Relaxed structures: amorphous C86N8Si6 at 2.513 g/cm³

A learned potential made each cell by melting and quenching, and DFT then relaxed it at 0 K.

A cell of the glass, at a fixed density (C86N8Si6), relaxed in r2SCAN+rVV10:
100
Lattice="9.5389 0 0 0 9.5389 0 0 0 9.5389" pbc="T T T"
C 7.211 8.668 0.036
C 4.451 5.528 0.165
C 0.242 3.877 0.268
C 3.248 6.165 0.308
C 6.772 0.389 0.437
C 8.53 8.175 0.431
C 1.326 3.174 0.517
C 2.275 9.177 0.467
N 2.38 2.6 0.603
C 7.849 5.243 0.554
C 1.752 7.836 1.108
C 6.739 5.238 1.285
Si 2.833 1.13 1.368
C 7.529 1.162 1.388
C 8.931 4.524 1.351
C 5.338 5.696 1.382
Si 5.361 2.711 1.573
C 2.929 6.945 1.593
C 9.082 8.784 1.554
C 7.212 2.475 1.704
C 8.54 0.432 2.143
N 4.387 1.463 2.135
C 0.706 8.119 2.218
C 8.077 3.532 2.344
C 4.751 4.581 2.284
C 5.249 6.978 2.301
C 4.068 7.636 2.4
C 7.087 4.659 2.644
C 2.631 5.825 2.615
C 9.105 5.786 2.609
N 2.159 1.059 2.938
C 3.468 4.735 2.931
C 5.805 4.196 3.167
C 7.917 5.754 3.234
C 0.457 6.884 3.167
C 8.968 0.881 3.409
C 6.148 7.421 3.394
Si 1.031 9.486 3.419
C 1.62 6.055 3.49
Si 3.716 0.898 3.611
C 4.141 8.589 3.72
C 7.378 6.952 3.851
Si 8.589 2.629 4.05
C 3.217 3.88 4.051
C 5.569 8.471 4.117
C 5.646 3.335 4.2
C 4.273 2.994 4.538
N 1.914 8.495 4.606
C 1.415 5.332 4.661
C 9.517 7.181 4.844
C 8.145 7.692 4.775
C 2.109 4.167 4.916
C 3.233 8.272 4.872
C 6.87 3.358 4.978
C 6.305 9.218 5.073
C 3.896 1.8 5.188
C 7.671 8.89 5.316
N 0.32 2.634 5.38
C 0.293 5.827 5.454
N 5.482 5.35 5.572
C 1.114 7.962 5.572
C 6.592 4.505 5.789
C 1.307 3.439 5.941
C 5.984 0.749 5.985
N 8.228 0.305 6.241
C 3.352 7.806 6.204
C 4.624 1.202 6.271
C 7.154 1.123 6.639
Si 0.122 1.347 6.618
C 5.41 6.269 6.598
C 0.055 5.277 6.665
C 1.969 7.673 6.687
N 1.762 1.142 6.85
C 4.648 7.46 6.934
C 1.04 4.251 7.242
C 7.143 4.705 7.17
C 4.028 0.796 7.438
C 7.485 2.285 7.475
C 6.411 5.914 7.497
C 2.62 0.598 7.632
C 6.585 3.415 7.688
C 8.567 5.01 7.718
C 8.8 2.454 7.802
C 3.457 4.323 7.823
C 2.208 4.899 7.989
C 5.258 8.281 7.998
C 1.62 7.917 8.124
C 4.948 0.102 8.327
C 9.392 3.78 8.258
C 7.022 6.689 8.369
C 5.472 3.402 8.487
C 2.176 9.102 8.624
C 4.528 4.552 8.677
C 6.477 7.91 8.66
C 8.245 6.037 8.863
C 2.115 5.883 9.052
C 5.69 0.914 9.189
C 5.316 2.323 9.345
C 1.164 7.049 9.318
C 9.195 7.088 9.342

A cell of the glass, at a fixed density (C86N8Si6), relaxed in r2SCAN+rVV10:
100
Lattice="9.5389 0 0 0 9.5389 0 0 0 9.5389" pbc="T T T"
C 6.31 1.352 0.086
C 0.031 2.173 0.243
C 6.866 4.889 0.411
C 3.775 8.665 0.418
C 6.326 2.682 0.476
C 2.293 8.819 0.569
C 3.428 1.498 0.671
C 5.599 6.874 0.714
C 4.372 0.279 0.771
C 2.043 0.784 0.851
Si 6.753 8.367 0.955
C 5.826 0.439 1.125
C 4.138 3.744 1.444
C 3.031 6.037 1.363
Si 9.388 7.603 1.432
C 9.337 2.381 1.628
C 9.12 4.713 1.58
C 9.535 5.857 1.591
C 5.659 3.309 1.731
C 3.366 2.526 1.798
C 6.346 4.726 1.838
C 1.728 8.142 1.84
C 5.365 5.913 1.979
C 8.727 3.509 2.106
C 3.958 5.148 2.088
C 2.505 6.943 2.197
N 7.901 8.133 2.256
C 1.695 1.008 2.413
C 5.866 0.971 2.495
C 0.325 1.581 2.668
C 2.642 2.234 2.878
C 5.665 2.327 2.856
C 1.732 9.142 2.925
C 7.125 4.714 3.164
C 8.048 3.63 3.345
C 5.62 6.546 3.382
C 5.827 0.145 3.6
C 3.498 5.226 3.557
N 2.864 6.664 3.591
Si 6.789 8.19 3.716
C 9.355 1.702 3.967
C 6.607 5.593 4.046
C 4.318 6.346 4.144
C 5.298 2.306 4.225
C 1.563 8.717 4.176
C 8.338 2.692 4.331
Si 2.968 3.505 4.339
C 1.935 7.288 4.622
C 5.491 0.956 4.715
C 0.779 6.432 4.857
N 4.676 3.309 4.989
C 0.256 1.037 5.164
C 1.096 9.464 5.304
C 6.863 5.82 5.435
C 9.318 5.975 5.372
N 7.425 8.405 5.384
N 1.846 3.553 5.498
C 4.501 6.627 5.559
C 8.08 2.618 5.768
C 5.73 0.568 6.045
C 2.466 7.703 6.034
C 8.124 5.853 6.108
C 5.763 6.401 6.081
C 9.095 1.714 6.227
C 6.844 9.14 6.279
C 3.683 7.258 6.537
C 1.581 8.748 6.457
Si 5.183 3.606 6.65
C 7.204 3.219 6.763
Si 2.328 3.838 7.032
C 5.352 1.114 7.279
N 3.877 4.711 7.351
C 8.167 6.28 7.442
C 5.773 6.924 7.397
C 9.463 1.639 7.544
C 4.408 2.138 7.649
N 2.945 2.273 7.739
C 4.568 7.394 7.802
C 1.396 9.086 7.791
C 7.137 9.263 7.807
N 1.125 4.696 7.861
C 7.717 3.193 8.1
C 0.875 0.78 8.179
C 1.042 5.945 8.188
C 9.284 6.629 8.216
C 6.981 6.792 8.186
C 6.346 0.767 8.274
C 8.87 2.483 8.498
C 2.033 6.813 8.748
C 3.756 4.905 8.765
C 7.593 8.213 8.784
C 1.788 8.197 8.855
C 3.737 2.417 8.961
C 8.975 7.676 9.113
C 6.968 3.662 9.266
C 6.564 6.106 9.434
C 3.25 6.23 9.432
C 4.333 7.375 9.362
C 0.981 1.224 9.5
C 3.897 3.8 9.524

A cell of the glass, at a fixed density (C86N8Si6), relaxed in r2SCAN+rVV10:
100
Lattice="9.5389 0 0 0 9.5389 0 0 0 9.5389" pbc="T T T"
Si 0.511 9.311 0.129
C 7.508 4.54 0.239
C 7.586 6.802 0.261
C 2.25 2.53 0.632
N 4.142 4.404 0.574
C 1.876 5.376 0.595
C 0.973 3.261 0.71
N 2.316 0.161 0.846
C 1.912 6.768 0.751
C 3.379 3.388 1.203
C 2.992 4.788 1.375
C 8.297 4.804 1.371
C 7.789 9.318 1.407
C 6.278 1.604 1.49
C 8.304 6.238 1.458
C 2.089 1.411 1.678
C 0.135 2.789 1.759
C 2.832 7.403 1.75
C 2.977 8.786 1.793
C 7.143 0.768 2.144
C 0.662 1.483 2.231
C 8.639 3.624 2.208
C 5.576 2.531 2.306
C 8.465 8.475 2.298
C 4.099 2.778 2.359
C 8.749 7.106 2.446
C 3.256 1.491 2.746
C 3.448 5.266 2.702
C 3.594 6.656 2.818
C 3.693 9.532 2.785
C 6.262 3.249 3.263
C 7.813 3.275 3.462
C 3.923 3.988 3.45
C 8.694 9.208 3.539
C 7.484 0.682 3.639
C 0.161 0.926 3.579
C 5.362 4.226 3.826
C 9.352 6.947 3.781
C 4.422 7.405 3.843
C 4.428 8.881 3.79
C 8.408 1.854 4.069
C 2.753 1.981 4.063
C 2.918 3.272 4.405
C 8.098 4.4 4.425
C 5.836 5.363 4.423
C 0.532 5.85 4.406
C 9.249 8.153 4.435
C 9.51 4.564 4.688
C 5.321 6.672 4.728
C 5.193 0.154 4.832
C 1.068 0.422 4.78
C 6.538 0.548 4.794
C 7.197 5.277 4.931
C 2.231 1.032 5.022
C 1.569 6.203 5.281
C 0.574 3.596 5.451
C 0.605 8.617 5.535
C 8.368 1.881 5.577
C 2.059 3.732 5.604
C 1.744 7.523 5.801
C 2.301 5.162 5.888
C 6.13 7.079 5.936
C 4.558 0.612 6.03
C 7.261 1.069 5.956
C 7.331 6.296 5.963
C 3.111 0.968 6.225
C 9.212 2.748 6.296
C 3.291 5.362 6.803
C 2.721 7.68 6.772
C 8.396 6.429 6.917
C 9.528 8.791 7.003
Si 2.84 2.718 7.116
C 5.339 0.745 7.179
C 6.731 0.839 7.233
N 3.593 6.651 7.188
N 3.871 4.195 7.319
Si 2.474 9.359 7.515
Si 5.283 7.116 7.65
C 9.114 3.085 7.712
C 9.358 5.717 7.711
C 8.671 7.724 7.665
N 0.747 9.517 7.825
C 0.176 4.407 8.211
N 5.904 5.615 8.334
C 0.244 6.915 8.449
C 7.392 1.042 8.639
C 8.211 2.392 8.62
Si 4.93 4.247 8.655
C 2.638 1.979 8.82
Si 4.872 0.243 8.874
N 5.266 8.182 8.905
N 5.971 2.893 9.006
C 7.86 7.994 8.952
C 3.067 0.586 9.119
C 7.289 3.313 9.164
C 6.913 5.717 9.26
C 6.096 1.511 9.537
C 0.928 4.458 9.46
C 0.972 7.488 9.464
C 8.005 9.33 9.475
